Relaxed point defects in Ge5As6O25 (R-3)

Each is one defect in a periodic cell, named by the atoms that it adds and removes. Nearby atoms may have rearranged, and its site needn't be the most stable one. Unless it was free, the lattice is the bulk crystal's, which may come from another functional.

One interstitial Cu atom (As12CuGe10O50), relaxed in r2SCAN with the lattice free:
73
Lattice="-4.1228 -7.1639 -0.0018 -8.2499 0.0025 0.0117 16.5217 9.5301 -17.3843" pbc="T T T"
O 11.022 3.076 -16.389
O 5.5 3.313 -16.358
O 8.43 7.995 -16.364
Cu 7.253 2.473 -16.31
O 8.792 1.58 -15.541
O 5.165 5.936 -15.47
O 10.752 6.862 -15.424
As 10.17 2.631 -15.01
As 9.202 7.495 -14.963
As 5.402 4.311 -14.949
Ge 12.369 7.175 -14.766
O 6.948 4.037 -14.371
O 9.532 4.065 -14.448
O 8.21 6.296 -14.374
O 5.438 1.57 -13.863
O 2.739 1.677 -13.871
O 4.158 3.951 -13.869
Ge 8.268 4.799 -13.286
O 0.08 0.065 -13.038
Ge 4.131 2.384 -12.736
O 8.22 3.229 -12.226
O 9.658 5.522 -12.234
O 6.939 5.602 -12.193
O 4.12 0.878 -11.685
O 5.451 3.145 -11.701
O 2.837 3.159 -11.682
Ge 0.02 0.02 -11.312
As 3.153 -0.334 -11.076
As 6.989 2.912 -11.102
As 2.285 4.614 -11.09
O 7.217 1.259 -10.654
O 3.599 5.643 -10.652
O 1.614 0.29 -10.61
O 3.98 -0.815 -9.708
O 7.002 3.849 -9.721
O 1.463 4.156 -9.712
Ge -4.1 -2.385 -8.687
O 2.708 -1.765 -7.675
O -2.83 -1.453 -7.667
O 0.203 3.208 -7.674
O 2.56 2.107 -6.754
O 0.584 -3.253 -6.737
O -3.052 1.137 -6.735
As 1.894 -2.22 -6.293
As -2.817 -0.516 -6.288
As 1.013 2.726 -6.298
Ge 4.156 2.379 -6.075
O 1.331 -0.766 -5.713
O -1.276 -0.75 -5.707
O 0.048 1.505 -5.713
O -2.769 -3.218 -5.177
O -5.473 -3.124 -5.156
O -4.044 -0.834 -5.165
Ge 0.035 -0.002 -4.652
O -4.108 2.361 -4.344
Ge -4.089 -2.395 -4.084
O -0.001 -1.554 -3.537
O 1.409 0.727 -3.538
O -1.281 0.823 -3.548
O -4.089 -3.892 -3.001
O -2.781 -1.651 -3.012
O -5.371 -1.632 -2.979
Ge -8.204 -4.778 -2.633
As -5.054 -5.119 -2.436
As -1.242 -1.885 -2.439
As -5.947 -0.179 -2.419
O -6.602 -4.514 -1.956
O -0.984 -3.526 -1.962
O -4.654 0.871 -1.925
O -4.23 -5.607 -1.06
O -1.242 -0.935 -1.059
O -6.716 -0.607 -0.981
Ge 0.004 -0.007 -0.052
